Relaxed structures from a DFT study of these cases:
- the reaction AcOH → OAc* + H* (by O-H scission, opening one of the surface's Si-O bonds; AcOH = acetic acid) on amorphous SiO2 with 4.1 OH per nm²
- the reaction OH* + AcOH → OAc* + H2O (AcOH = acetic acid) on amorphous SiO2 with 4.1 OH per nm²
- acetic acid adsorbed on amorphous SiO2 with 4.1 OH per nm²

They can include metastable forms and reference structures, such as a clean host or a free molecule. Learned potentials proposed many of the starting structures, and made any amorphous part.

A slab (C2H16O62Si29), relaxed in r2SCAN+rVV10 with the first 34 atoms held:
109
Lattice="12.0481 0 0 -0.1842 12.0409 0 0 0 30" pbc="T T F"
H 6.495 8.504 6
H 1.397 2.37 6.221
H 5.891 4.253 6.189
H 11.44 11.547 6.236
O 0.269 11.59 6.618
O 0.771 2.226 6.933
O 8.161 3.645 7.092
H 10.634 4.226 7.212
Si 6.606 3.958 7.436
Si 6.571 8.685 7.449
Si 0.771 0.764 7.654
O 7.192 10.182 7.744
H 2.94 4.14 7.884
Si 9.444 3.98 8.027
O 5.941 2.668 8.148
O 7.549 7.546 8.092
O 5.076 8.57 8.086
O 2.237 0.405 8.21
O 6.488 5.182 8.481
O 9.145 0.083 8.704
O 11.695 0.874 8.784
O 9.067 5.368 8.81
O 3.884 10.753 8.875
O 9.703 2.679 8.951
Si 7.654 6.183 8.968
Si 7.948 10.878 9
Si 3.326 0.06 9.346
Si 10.2 1.178 9.301
Si 4.285 9.267 9.312
O 8.806 9.659 9.647
O 2.968 8.441 9.835
O 6.863 11.426 10.101
O 5.329 9.28 10.562
O 2.308 11.819 10.685
Si 3.018 4.295 9.329
O 3.013 5.891 9.456
O 4.469 1.165 9.661
Si 5.366 2.514 9.669
O 4.386 3.748 9.989
O 1.811 3.588 10.155
O 7.327 6.418 10.536
Si 2.856 7.018 10.571
O 6.528 2.618 10.809
O 10.354 1.097 10.901
Si 9.201 9.475 11.215
O 1.414 6.778 11.279
O 11.732 3.279 11.548
O 10.685 10.006 11.504
O 4.143 7.023 11.571
Si 1.299 3.309 11.667
O 9.01 7.96 11.71
Si 7.109 11.49 11.706
O 9.039 3.185 11.765
Si 10.449 2.37 11.906
Si 4.97 8.396 11.91
O 7.969 0.861 12.039
Si 7.61 2.434 12.007
Si 7.667 7.08 11.966
Si 2.019 0.276 12.146
O 8.183 10.362 12.102
O 1.953 1.915 12.228
O 0.342 11.784 12.399
O 6.417 7.993 12.488
O 1.702 4.565 12.649
Si 1.184 6.118 12.748
O 5.869 11.321 12.728
Si 11.43 10.569 12.821
O 3.978 9.243 12.856
O 7.957 6.045 13.165
O 2.787 11.61 13.251
O 10.715 1.832 13.395
O 11.725 6.135 13.351
O 0.228 9.307 13.367
O 7.129 2.763 13.516
O 1.976 7.169 13.716
O 10.37 11.22 13.893
Si 3.381 10.27 13.957
Si 1.177 8.447 14.373
Si 5.96 11.276 14.381
Si 10.302 0.696 14.466
H 3.398 3.27 14.47
H 8.03 10.418 14.533
Si 8.265 6.443 14.727
O 8.761 0.977 14.835
O 9.722 7.182 14.754
O 6.234 0.731 14.945
Si 7.38 1.866 14.876
Si 11.211 6.584 14.854
O 2.284 9.5 14.88
O 7.139 10.263 14.866
O 4.581 10.673 14.94
H 7.039 8.304 15.152
O 7.124 7.364 15.371
O 0.164 7.747 15.428
C 3.076 3.373 15.509
H 1.044 0.904 15.65
O 1.933 1.32 15.565
O 8.398 5.082 15.61
C 1.798 2.632 15.684
H 2.947 4.424 15.747
O 11.279 0.844 15.76
O 11.134 5.303 15.839
O 0.707 3.151 15.913
H 11.842 4.628 15.877
H 9.314 4.931 15.911
H 11.445 1.766 16.032
H 3.854 2.926 16.13
H 7.555 3.711 16.068
O 7.258 2.784 16.174

A slab (C2H16O62Si29), relaxed in r2SCAN+rVV10 with the first 34 atoms held:
109
Lattice="12.0481 0 0 -0.1842 12.0409 0 0 0 30" pbc="T T F"
H 6.495 8.504 6
H 1.397 2.37 6.221
H 5.891 4.253 6.189
H 11.44 11.547 6.236
O 0.269 11.59 6.618
O 0.771 2.226 6.933
O 8.161 3.645 7.092
H 10.634 4.226 7.212
Si 6.606 3.958 7.436
Si 6.571 8.685 7.449
Si 0.771 0.764 7.654
O 7.192 10.182 7.744
H 2.94 4.14 7.884
Si 9.444 3.98 8.027
O 5.941 2.668 8.148
O 7.549 7.546 8.092
O 5.076 8.57 8.086
O 2.237 0.405 8.21
O 6.488 5.182 8.481
O 9.145 0.083 8.704
O 11.695 0.874 8.784
O 9.067 5.368 8.81
O 3.884 10.753 8.875
O 9.703 2.679 8.951
Si 7.654 6.183 8.968
Si 7.948 10.878 9
Si 3.326 0.06 9.346
Si 10.2 1.178 9.301
Si 4.285 9.267 9.312
O 8.806 9.659 9.647
O 2.968 8.441 9.835
O 6.863 11.426 10.101
O 5.329 9.28 10.562
O 2.308 11.819 10.685
Si 3.016 4.294 9.327
O 3.011 5.889 9.461
O 4.472 1.163 9.66
Si 5.365 2.514 9.668
O 4.383 3.746 9.991
O 1.802 3.578 10.132
O 7.321 6.421 10.534
Si 2.85 7.02 10.573
O 6.531 2.619 10.806
O 10.353 1.1 10.903
Si 9.196 9.472 11.216
O 1.409 6.787 11.279
O 11.733 3.283 11.545
O 10.678 10.006 11.506
O 4.139 7.026 11.573
Si 1.302 3.311 11.651
O 9.002 7.96 11.714
Si 7.105 11.491 11.704
O 9.042 3.181 11.784
Si 10.456 2.372 11.909
Si 4.963 8.398 11.911
O 7.97 0.86 12.037
Si 7.608 2.433 12.007
Si 7.658 7.078 11.966
Si 2.014 0.279 12.144
O 8.175 10.359 12.106
O 1.953 1.916 12.206
O 0.337 11.785 12.388
O 6.411 7.994 12.492
O 1.719 4.57 12.614
Si 1.188 6.114 12.748
O 5.862 11.329 12.725
Si 11.428 10.573 12.819
O 3.974 9.251 12.854
O 7.943 6.035 13.158
O 11.727 6.126 13.345
O 2.778 11.617 13.257
O 10.738 1.833 13.402
O 0.218 9.311 13.374
O 7.109 2.755 13.512
O 1.974 7.174 13.71
O 10.362 11.232 13.886
Si 3.367 10.27 13.959
H 3.807 2.855 14.115
Si 1.168 8.44 14.372
H 7.984 10.346 14.4
Si 5.947 11.272 14.377
Si 10.281 0.708 14.453
Si 8.263 6.42 14.722
O 9.713 7.17 14.739
O 8.74 0.967 14.821
Si 11.204 6.569 14.846
O 7.134 10.26 14.848
Si 7.36 1.862 14.873
O 2.274 9.497 14.88
O 4.569 10.674 14.941
O 6.219 0.724 14.953
C 3.591 3.256 15.108
H 3.843 4.311 15.147
H 7.015 8.264 15.151
O 1.792 1.774 15.407
C 2.144 3.057 15.41
O 7.12 7.33 15.382
O 0.151 7.738 15.423
H 0.833 1.678 15.599
O 1.359 3.961 15.638
O 8.407 5.054 15.594
O 11.236 0.964 15.757
H 4.2 2.69 15.816
H 11.881 4.673 15.85
O 11.11 5.28 15.82
H 9.332 4.895 15.87
H 7.561 3.699 16.069
O 7.251 2.775 16.174
H 11.017 0.527 16.583

A slab (C2H16O62Si29), relaxed in r2SCAN+rVV10 with the first 34 atoms held:
109
Lattice="12.0481 0 0 -0.1842 12.0409 0 0 0 30" pbc="T T F"
H 6.495 8.504 6
H 1.397 2.37 6.221
H 5.891 4.253 6.189
H 11.44 11.547 6.236
O 0.269 11.59 6.618
O 0.771 2.226 6.933
O 8.161 3.645 7.092
H 10.634 4.226 7.212
Si 6.606 3.958 7.436
Si 6.571 8.685 7.449
Si 0.771 0.764 7.654
O 7.192 10.182 7.744
H 2.94 4.14 7.884
Si 9.444 3.98 8.027
O 5.941 2.668 8.148
O 7.549 7.546 8.092
O 5.076 8.57 8.086
O 2.237 0.405 8.21
O 6.488 5.182 8.481
O 9.145 0.083 8.704
O 11.695 0.874 8.784
O 9.067 5.368 8.81
O 3.884 10.753 8.875
O 9.703 2.679 8.951
Si 7.654 6.183 8.968
Si 7.948 10.878 9
Si 3.326 0.06 9.346
Si 10.2 1.178 9.301
Si 4.285 9.267 9.312
O 8.806 9.659 9.647
O 2.968 8.441 9.835
O 6.863 11.426 10.101
O 5.329 9.28 10.562
O 2.308 11.819 10.685
Si 3.024 4.296 9.328
O 3.027 5.892 9.455
O 4.469 1.165 9.661
Si 5.369 2.512 9.669
O 4.39 3.746 9.993
O 1.816 3.592 10.151
O 7.319 6.417 10.535
Si 2.852 7.018 10.569
O 6.528 2.61 10.811
O 10.356 1.103 10.901
Si 9.195 9.471 11.216
O 1.407 6.766 11.266
O 11.731 3.293 11.532
O 10.676 10.001 11.512
O 4.131 7.03 11.582
Si 1.296 3.314 11.66
O 9.003 7.955 11.708
Si 7.109 11.491 11.705
O 9.038 3.189 11.756
Si 10.451 2.379 11.903
Si 4.965 8.401 11.911
O 7.976 0.858 12.043
Si 7.615 2.431 12.007
Si 7.66 7.077 11.965
Si 2 0.277 12.139
O 8.168 10.35 12.101
O 1.944 1.917 12.222
O 0.327 11.785 12.38
O 6.407 7.987 12.491
O 1.712 4.567 12.644
Si 1.182 6.121 12.744
O 5.863 11.331 12.725
O 3.977 9.264 12.85
Si 11.404 10.587 12.832
O 7.951 6.04 13.163
O 2.762 11.63 13.27
O 10.723 1.861 13.394
O 11.727 6.123 13.353
O 0.207 9.331 13.393
O 7.134 2.763 13.515
O 1.969 7.197 13.688
O 10.332 11.251 13.873
Si 3.371 10.279 13.956
H 3.56 2.65 14.398
Si 1.164 8.457 14.374
Si 5.962 11.282 14.376
Si 10.34 0.732 14.488
H 8.03 10.424 14.539
Si 8.269 6.436 14.724
O 9.723 7.178 14.748
O 6.252 0.734 14.944
O 8.79 1.015 14.864
Si 7.398 1.874 14.882
Si 11.211 6.573 14.856
O 2.286 9.499 14.879
O 7.134 10.261 14.858
O 4.572 10.698 14.935
H 7.039 8.291 15.151
H 2.712 1.487 15.436
C 3.112 2.495 15.384
O 7.12 7.351 15.37
O 0.167 7.733 15.428
H 3.325 4.901 15.49
C 2.028 3.496 15.593
O 2.376 4.786 15.634
O 8.401 5.075 15.607
O 11.34 0.848 15.741
O 0.845 3.232 15.726
H 11.867 1.657 15.824
H 11.801 4.587 15.832
O 11.112 5.287 15.834
H 9.322 4.921 15.897
H 3.904 2.618 16.127
H 7.55 3.716 16.077
O 7.206 2.803 16.167

A slab (C2H16O62Si29), relaxed in r2SCAN+rVV10 with the first 34 atoms held:
109
Lattice="12.0481 0 0 -0.1842 12.0409 0 0 0 30" pbc="T T F"
H 6.495 8.504 6
H 1.397 2.37 6.221
H 5.891 4.253 6.189
H 11.44 11.547 6.236
O 0.269 11.59 6.618
O 0.771 2.226 6.933
O 8.161 3.645 7.092
H 10.634 4.226 7.212
Si 6.606 3.958 7.436
Si 6.571 8.685 7.449
Si 0.771 0.764 7.654
O 7.192 10.182 7.744
H 2.94 4.14 7.884
Si 9.444 3.98 8.027
O 5.941 2.668 8.148
O 7.549 7.546 8.092
O 5.076 8.57 8.086
O 2.237 0.405 8.21
O 6.488 5.182 8.481
O 9.145 0.083 8.704
O 11.695 0.874 8.784
O 9.067 5.368 8.81
O 3.884 10.753 8.875
O 9.703 2.679 8.951
Si 7.654 6.183 8.968
Si 7.948 10.878 9
Si 3.326 0.06 9.346
Si 10.2 1.178 9.301
Si 4.285 9.267 9.312
O 8.806 9.659 9.647
O 2.968 8.441 9.835
O 6.863 11.426 10.101
O 5.329 9.28 10.562
O 2.308 11.819 10.685
Si 3.02 4.293 9.327
O 3.029 5.889 9.445
O 4.47 1.163 9.66
Si 5.366 2.512 9.667
O 4.385 3.744 9.992
O 1.811 3.59 10.15
O 7.325 6.418 10.536
Si 2.859 7.015 10.559
O 6.528 2.616 10.804
O 10.351 1.1 10.902
O 1.409 6.771 11.246
Si 9.195 9.476 11.219
O 11.731 3.28 11.542
O 10.672 10.014 11.523
O 4.138 7.022 11.57
Si 1.297 3.307 11.662
O 9.008 7.959 11.712
Si 7.105 11.49 11.706
O 9.034 3.189 11.754
Si 10.445 2.375 11.907
Si 4.97 8.392 11.908
O 7.964 0.862 12.041
Si 7.609 2.435 12.002
Si 7.669 7.075 11.967
Si 2.005 0.275 12.143
O 8.164 10.352 12.103
O 1.954 1.915 12.225
O 0.331 11.785 12.396
O 6.413 7.981 12.493
O 1.708 4.571 12.634
Si 1.177 6.122 12.716
O 5.858 11.327 12.724
Si 11.398 10.595 12.848
O 3.984 9.243 12.857
O 7.964 6.035 13.161
O 11.716 6.135 13.311
O 2.776 11.611 13.253
O 10.695 1.861 13.403
O 0.187 9.327 13.411
O 7.117 2.771 13.506
O 1.96 7.183 13.68
O 10.332 11.263 13.893
Si 3.368 10.262 13.952
Si 1.156 8.445 14.37
Si 5.944 11.287 14.375
Si 10.302 0.742 14.504
H 3.767 3.85 14.453
H 8.025 10.474 14.593
Si 8.28 6.401 14.727
O 8.732 0.986 14.84
Si 11.228 6.538 14.834
O 9.737 7.132 14.775
O 6.184 0.756 14.926
Si 7.359 1.874 14.871
O 2.282 9.482 14.873
O 7.123 10.29 14.88
O 4.56 10.693 14.937
H 7.04 8.246 15.165
H 3.556 1.54 15.408
C 3.272 3.93 15.424
O 7.137 7.31 15.39
O 0.177 7.696 15.425
O 2.594 1.618 15.492
C 2.202 2.892 15.519
H 2.853 4.927 15.528
O 1.007 3.121 15.617
O 8.414 5.026 15.59
H 11.898 4.548 15.734
O 11.231 0.916 15.798
H 11.883 1.638 15.798
O 11.188 5.216 15.771
H 9.331 4.848 15.867
H 7.527 3.699 16.085
O 7.17 2.79 16.164
H 4.031 3.763 16.193

A slab (C2H16O62Si29), relaxed in r2SCAN+rVV10 with the first 34 atoms held:
109
Lattice="12.0481 0 0 -0.1842 12.0409 0 0 0 30" pbc="T T F"
H 6.495 8.504 6
H 1.397 2.37 6.221
H 5.891 4.253 6.189
H 11.44 11.547 6.236
O 0.269 11.59 6.618
O 0.771 2.226 6.933
O 8.161 3.645 7.092
H 10.634 4.226 7.212
Si 6.606 3.958 7.436
Si 6.571 8.685 7.449
Si 0.771 0.764 7.654
O 7.192 10.182 7.744
H 2.94 4.14 7.884
Si 9.444 3.98 8.027
O 5.941 2.668 8.148
O 7.549 7.546 8.092
O 5.076 8.57 8.086
O 2.237 0.405 8.21
O 6.488 5.182 8.481
O 9.145 0.083 8.704
O 11.695 0.874 8.784
O 9.067 5.368 8.81
O 3.884 10.753 8.875
O 9.703 2.679 8.951
Si 7.654 6.183 8.968
Si 7.948 10.878 9
Si 3.326 0.06 9.346
Si 10.2 1.178 9.301
Si 4.285 9.267 9.312
O 8.806 9.659 9.647
O 2.968 8.441 9.835
O 6.863 11.426 10.101
O 5.329 9.28 10.562
O 2.308 11.819 10.685
Si 3.014 4.292 9.328
O 3.006 5.887 9.462
O 4.472 1.163 9.661
Si 5.364 2.515 9.668
O 4.382 3.745 9.991
O 1.803 3.573 10.136
O 7.322 6.42 10.534
Si 2.849 7.02 10.573
O 6.532 2.618 10.803
O 10.35 1.096 10.903
Si 9.197 9.473 11.216
O 1.406 6.791 11.278
O 10.679 10.006 11.507
O 11.734 3.274 11.553
O 4.139 7.024 11.571
Si 1.303 3.308 11.655
O 9.002 7.96 11.714
Si 7.104 11.489 11.705
O 9.042 3.177 11.786
Si 10.455 2.364 11.914
Si 4.963 8.397 11.911
O 7.963 0.86 12.047
Si 7.606 2.434 12.007
Si 7.658 7.079 11.965
Si 2.017 0.277 12.146
O 8.177 10.361 12.106
O 1.956 1.914 12.213
O 0.341 11.782 12.389
O 6.41 7.994 12.491
O 1.718 4.572 12.613
Si 1.185 6.115 12.744
O 5.86 11.321 12.724
Si 11.429 10.573 12.821
O 3.972 9.247 12.855
O 7.943 6.037 13.159
O 11.723 6.125 13.341
O 2.783 11.614 13.255
O 10.728 1.821 13.405
O 0.216 9.31 13.378
O 7.103 2.764 13.51
O 1.97 7.172 13.71
O 10.369 11.237 13.887
Si 3.367 10.267 13.96
H 3.837 2.518 14.258
Si 1.166 8.439 14.375
H 7.994 10.361 14.427
Si 5.946 11.271 14.376
Si 10.269 0.701 14.466
Si 8.259 6.426 14.721
O 9.713 7.169 14.741
O 8.733 0.988 14.838
Si 11.202 6.566 14.843
O 6.211 0.729 14.942
Si 7.346 1.872 14.871
H 3.691 4.192 14.883
O 2.275 9.493 14.881
O 7.135 10.267 14.855
O 4.57 10.67 14.942
C 3.521 3.14 15.095
H 7.018 8.275 15.154
O 1.768 1.609 15.431
C 2.08 2.901 15.396
O 7.117 7.339 15.379
O 0.151 7.73 15.424
H 0.815 1.496 15.645
O 1.266 3.784 15.61
O 8.398 5.061 15.598
O 11.191 0.881 15.807
H 11.863 4.646 15.822
O 11.108 5.272 15.812
H 9.323 4.902 15.87
H 4.12 2.838 15.958
H 7.54 3.711 16.065
O 7.235 2.785 16.173
H 10.739 1.137 16.615

A slab (C2H16O62Si29), relaxed in r2SCAN+rVV10 with the first 34 atoms held:
109
Lattice="12.0481 0 0 -0.1842 12.0409 0 0 0 30" pbc="T T F"
H 6.495 8.504 6
H 1.397 2.37 6.221
H 5.891 4.253 6.189
H 11.44 11.547 6.236
O 0.269 11.59 6.618
O 0.771 2.226 6.933
O 8.161 3.645 7.092
H 10.634 4.226 7.212
Si 6.606 3.958 7.436
Si 6.571 8.685 7.449
Si 0.771 0.764 7.654
O 7.192 10.182 7.744
H 2.94 4.14 7.884
Si 9.444 3.98 8.027
O 5.941 2.668 8.148
O 7.549 7.546 8.092
O 5.076 8.57 8.086
O 2.237 0.405 8.21
O 6.488 5.182 8.481
O 9.145 0.083 8.704
O 11.695 0.874 8.784
O 9.067 5.368 8.81
O 3.884 10.753 8.875
O 9.703 2.679 8.951
Si 7.654 6.183 8.968
Si 7.948 10.878 9
Si 3.326 0.06 9.346
Si 10.2 1.178 9.301
Si 4.285 9.267 9.312
O 8.806 9.659 9.647
O 2.968 8.441 9.835
O 6.863 11.426 10.101
O 5.329 9.28 10.562
O 2.308 11.819 10.685
Si 3.02 4.295 9.328
O 3.016 5.892 9.453
O 4.47 1.165 9.661
Si 5.367 2.515 9.669
O 4.388 3.749 9.988
O 1.813 3.594 10.156
O 7.327 6.415 10.539
Si 2.851 7.018 10.566
O 6.532 2.621 10.804
O 10.359 1.095 10.902
Si 9.194 9.476 11.217
O 1.402 6.779 11.263
O 11.734 3.277 11.545
O 10.678 10.004 11.51
O 4.13 7.025 11.576
Si 1.301 3.307 11.666
O 9.001 7.962 11.712
Si 7.11 11.498 11.703
O 9.047 3.188 11.757
Si 10.452 2.369 11.906
Si 4.961 8.396 11.908
O 7.978 0.866 12.023
Si 7.616 2.439 12.001
Si 7.658 7.081 11.968
Si 2.017 0.278 12.145
O 8.174 10.362 12.104
O 1.952 1.914 12.222
O 0.341 11.782 12.384
O 6.406 7.995 12.487
O 1.684 4.571 12.648
Si 1.168 6.123 12.731
O 5.866 11.344 12.727
O 3.971 9.254 12.848
Si 11.423 10.579 12.822
O 7.951 6.068 13.185
O 11.703 6.139 13.336
O 2.775 11.619 13.27
O 10.718 1.844 13.403
O 0.216 9.315 13.38
O 7.152 2.762 13.511
O 1.957 7.174 13.7
O 10.367 11.237 13.891
Si 3.378 10.27 13.958
Si 1.171 8.449 14.37
Si 5.952 11.31 14.377
Si 10.296 0.717 14.473
H 8.049 10.557 14.54
Si 8.206 6.496 14.74
O 8.734 0.929 14.811
H 3.151 4.152 14.833
O 5.591 5.118 14.789
Si 11.181 6.599 14.826
O 9.695 7.193 14.766
Si 7.384 1.875 14.871
O 2.284 9.495 14.881
O 7.167 10.325 14.858
O 4.589 10.669 14.935
O 6.214 0.76 14.953
H 7.216 8.531 15.098
O 7.154 7.582 15.325
C 4.631 5.58 15.372
O 0.153 7.736 15.42
C 3.385 4.802 15.673
O 8.282 5.211 15.729
H 5.498 7.205 15.678
O 11.244 0.983 15.76
H 11.768 4.62 15.794
O 11.094 5.303 15.815
O 4.6 6.827 15.846
H 2.553 5.463 15.909
H 7.462 3.747 16.035
H 9.187 5.016 16.021
O 7.361 2.785 16.177
H 3.589 4.17 16.54
H 11.04 0.543 16.586

A slab (C2H14O61Si29), relaxed in r2SCAN+rVV10 with the first 34 atoms held:
106
Lattice="12.0481 0 0 -0.1842 12.0409 0 0 0 30" pbc="T T F"
H 6.495 8.504 6
H 1.397 2.37 6.221
H 5.891 4.253 6.189
H 11.44 11.547 6.236
O 0.269 11.59 6.618
O 0.771 2.226 6.933
O 8.161 3.645 7.092
H 10.634 4.226 7.212
Si 6.606 3.958 7.436
Si 6.571 8.685 7.449
Si 0.771 0.764 7.654
O 7.192 10.182 7.744
H 2.94 4.14 7.884
Si 9.444 3.98 8.027
O 5.941 2.668 8.148
O 7.549 7.546 8.092
O 5.076 8.57 8.086
O 2.237 0.405 8.21
O 6.488 5.182 8.481
O 9.145 0.083 8.704
O 11.695 0.874 8.784
O 9.067 5.368 8.81
O 3.884 10.753 8.875
O 9.703 2.679 8.951
Si 7.654 6.183 8.968
Si 7.948 10.878 9
Si 3.326 0.06 9.346
Si 10.2 1.178 9.301
Si 4.285 9.267 9.312
O 8.806 9.659 9.647
O 2.968 8.441 9.835
O 6.863 11.426 10.101
O 5.329 9.28 10.562
O 2.308 11.819 10.685
Si 3.014 4.293 9.331
O 3.011 5.89 9.454
O 4.473 1.164 9.658
Si 5.366 2.514 9.668
O 4.384 3.746 9.989
O 1.808 3.596 10.164
O 7.32 6.413 10.536
Si 2.854 7.018 10.568
O 6.536 2.626 10.801
O 10.347 1.096 10.905
Si 9.193 9.469 11.216
O 1.41 6.781 11.275
O 10.678 9.982 11.51
O 11.731 3.272 11.562
O 4.138 7.024 11.571
Si 1.301 3.303 11.677
O 8.996 7.955 11.714
Si 7.102 11.489 11.704
O 9.046 3.175 11.799
Si 10.456 2.357 11.923
Si 4.96 8.398 11.911
O 7.961 0.861 12.037
Si 7.605 2.434 12.008
Si 7.652 7.077 11.965
Si 2.006 0.273 12.144
O 8.175 10.36 12.105
O 1.948 1.909 12.226
O 0.323 11.773 12.315
O 6.407 7.994 12.49
O 1.683 4.567 12.658
Si 1.175 6.119 12.74
O 5.859 11.323 12.724
Si 11.439 10.574 12.807
O 3.972 9.24 12.862
O 7.936 6.045 13.17
O 2.778 11.595 13.236
O 11.706 6.147 13.339
O 10.738 1.817 13.42
O 0.24 9.317 13.363
O 7.102 2.762 13.511
O 1.959 7.161 13.72
O 10.368 11.215 13.879
Si 3.365 10.27 13.96
Si 10.26 0.676 14.45
Si 1.177 8.452 14.369
H 7.989 10.375 14.433
Si 5.941 11.277 14.376
Si 8.229 6.457 14.728
O 8.72 0.952 14.785
Si 11.19 6.614 14.826
O 9.695 7.183 14.757
O 6.206 0.729 14.949
Si 7.352 1.86 14.865
O 2.295 9.476 14.893
O 7.127 10.264 14.852
O 4.567 10.673 14.943
H 7.009 8.329 15.133
O 1.002 0.219 15.206
O 7.102 7.394 15.371
O 0.145 7.759 15.421
O 8.343 5.106 15.631
O 11.115 5.322 15.827
O 11.023 0.863 15.911
H 11.886 4.763 15.944
H 9.249 4.923 15.927
C 0.276 0.548 16.111
H 7.525 3.704 16.06
O 7.284 2.764 16.175
C 0.672 0.643 17.547
H 1.741 0.485 17.648
H 0.379 1.61 17.959
H -0.057 11.925 18.112

A slab (C2H14O61Si29), relaxed in r2SCAN+rVV10 with the first 34 atoms held:
106
Lattice="12.0481 0 0 -0.1842 12.0409 0 0 0 30" pbc="T T F"
H 6.495 8.504 6
H 1.397 2.37 6.221
H 5.891 4.253 6.189
H 11.44 11.547 6.236
O 0.269 11.59 6.618
O 0.771 2.226 6.933
O 8.161 3.645 7.092
H 10.634 4.226 7.212
Si 6.606 3.958 7.436
Si 6.571 8.685 7.449
Si 0.771 0.764 7.654
O 7.192 10.182 7.744
H 2.94 4.14 7.884
Si 9.444 3.98 8.027
O 5.941 2.668 8.148
O 7.549 7.546 8.092
O 5.076 8.57 8.086
O 2.237 0.405 8.21
O 6.488 5.182 8.481
O 9.145 0.083 8.704
O 11.695 0.874 8.784
O 9.067 5.368 8.81
O 3.884 10.753 8.875
O 9.703 2.679 8.951
Si 7.654 6.183 8.968
Si 7.948 10.878 9
Si 3.326 0.06 9.346
Si 10.2 1.178 9.301
Si 4.285 9.267 9.312
O 8.806 9.659 9.647
O 2.968 8.441 9.835
O 6.863 11.426 10.101
O 5.329 9.28 10.562
O 2.308 11.819 10.685
Si 3.02 4.298 9.334
O 2.999 5.892 9.478
O 4.469 1.167 9.661
Si 5.37 2.514 9.673
O 4.395 3.753 9.987
O 1.819 3.586 10.163
O 7.321 6.415 10.536
Si 2.843 7.026 10.588
O 6.532 2.609 10.82
O 10.36 1.094 10.897
Si 9.2 9.464 11.21
O 1.408 6.792 11.315
O 11.737 3.288 11.549
O 10.692 9.982 11.477
O 4.132 7.037 11.587
Si 1.305 3.318 11.678
O 9.005 7.953 11.706
Si 7.117 11.491 11.704
O 9.053 3.18 11.768
Si 10.464 2.368 11.899
Si 4.966 8.405 11.915
O 7.989 0.856 12.042
Si 7.624 2.429 12.014
Si 7.659 7.078 11.966
Si 2.012 0.284 12.14
O 8.185 10.356 12.101
O 1.945 1.916 12.228
O 0.336 11.783 12.372
O 6.414 8.001 12.486
O 1.701 4.572 12.659
O 5.876 11.34 12.73
Si 1.185 6.121 12.786
Si 11.441 10.554 12.786
O 3.984 9.271 12.857
O 7.944 6.052 13.173
O 0.265 9.311 13.329
O 2.77 11.636 13.269
O 10.747 1.795 13.374
O 11.732 6.121 13.419
O 7.172 2.752 13.533
O 1.977 7.178 13.748
O 10.355 11.19 13.844
Si 3.384 10.293 13.959
Si 10.321 0.662 14.423
Si 1.185 8.47 14.376
H 8.012 10.351 14.434
Si 5.975 11.288 14.381
Si 8.253 6.485 14.727
O 9.703 7.245 14.726
O 7.144 10.254 14.845
O 8.82 0.973 14.879
Si 7.433 1.869 14.899
Si 11.19 6.645 14.887
O 2.292 9.524 14.886
O 4.582 10.713 14.94
O 6.292 0.73 14.97
H 7.027 8.35 15.139
O 7.107 7.41 15.359
O 0.141 7.824 15.431
O 8.393 5.14 15.631
O 11.374 0.673 15.71
O 11.6 2.881 15.919
H 11.523 4.588 15.927
H 9.3 5.045 15.984
O 11.085 5.457 15.975
H 7.604 3.729 16.07
O 7.342 2.792 16.192
C 11.926 1.766 16.26
H 1.688 0.829 16.84
C 0.902 1.437 17.29
H 1.323 2.346 17.709
H 0.444 0.832 18.074

A slab (H12O60Si29), relaxed in r2SCAN+rVV10 with the first 34 atoms held:
101
Lattice="12.0481 0 0 -0.1842 12.0409 0 0 0 30" pbc="T T F"
H 6.495 8.504 6
H 1.397 2.37 6.221
H 5.891 4.253 6.189
H 11.44 11.547 6.236
O 0.269 11.59 6.618
O 0.771 2.226 6.933
O 8.161 3.645 7.092
H 10.634 4.226 7.212
Si 6.606 3.958 7.436
Si 6.571 8.685 7.449
Si 0.771 0.764 7.654
O 7.192 10.182 7.744
H 2.94 4.14 7.884
Si 9.444 3.98 8.027
O 5.941 2.668 8.148
O 7.549 7.546 8.092
O 5.076 8.57 8.086
O 2.237 0.405 8.21
O 6.488 5.182 8.481
O 9.145 0.083 8.704
O 11.695 0.874 8.784
O 9.067 5.368 8.81
O 3.884 10.753 8.875
O 9.703 2.679 8.951
Si 7.654 6.183 8.968
Si 7.948 10.878 9
Si 3.326 0.06 9.346
Si 10.2 1.178 9.301
Si 4.285 9.267 9.312
O 8.806 9.659 9.647
O 2.968 8.441 9.835
O 6.863 11.426 10.101
O 5.329 9.28 10.562
O 2.308 11.819 10.685
Si 3.017 4.295 9.329
O 3.017 5.892 9.454
O 4.471 1.164 9.66
Si 5.367 2.514 9.67
O 4.386 3.747 9.988
O 1.809 3.597 10.158
O 7.322 6.419 10.536
Si 2.854 7.018 10.568
O 6.53 2.623 10.81
O 10.351 1.094 10.902
Si 9.196 9.473 11.215
O 1.41 6.78 11.272
O 11.73 3.276 11.549
O 10.682 9.996 11.501
O 4.136 7.026 11.574
Si 1.298 3.309 11.67
O 9.001 7.96 11.715
Si 7.106 11.491 11.705
O 9.044 3.179 11.778
Si 10.453 2.361 11.914
Si 4.96 8.4 11.91
O 7.965 0.861 12.035
Si 7.609 2.434 12.011
Si 7.655 7.082 11.966
Si 2.011 0.28 12.142
O 8.178 10.361 12.104
O 1.949 1.914 12.218
O 0.335 11.781 12.372
O 6.407 7.998 12.49
O 1.688 4.569 12.651
Si 1.178 6.12 12.739
O 5.862 11.321 12.724
O 3.964 9.254 12.846
Si 11.426 10.573 12.812
O 7.939 6.05 13.17
O 11.712 6.142 13.34
O 2.765 11.619 13.268
O 10.729 1.826 13.405
O 0.227 9.311 13.362
O 7.132 2.758 13.523
O 1.963 7.17 13.711
O 10.369 11.223 13.882
Si 3.369 10.273 13.956
Si 1.172 8.451 14.366
Si 5.95 11.277 14.377
Si 10.301 0.699 14.473
H 8.01 10.408 14.477
Si 8.234 6.458 14.73
O 8.742 0.93 14.809
Si 11.194 6.602 14.83
O 9.702 7.18 14.757
O 6.222 0.728 14.949
Si 7.381 1.849 14.875
O 2.281 9.495 14.882
O 7.134 10.263 14.854
O 4.573 10.67 14.937
H 7.024 8.335 15.133
O 7.108 7.399 15.368
O 0.15 7.75 15.42
O 8.343 5.106 15.629
O 11.245 0.949 15.764
O 11.111 5.31 15.824
H 11.844 4.696 15.901
H 9.25 4.921 15.923
H 7.536 3.697 16.07
O 7.317 2.751 16.186
H 11.009 0.54 16.598
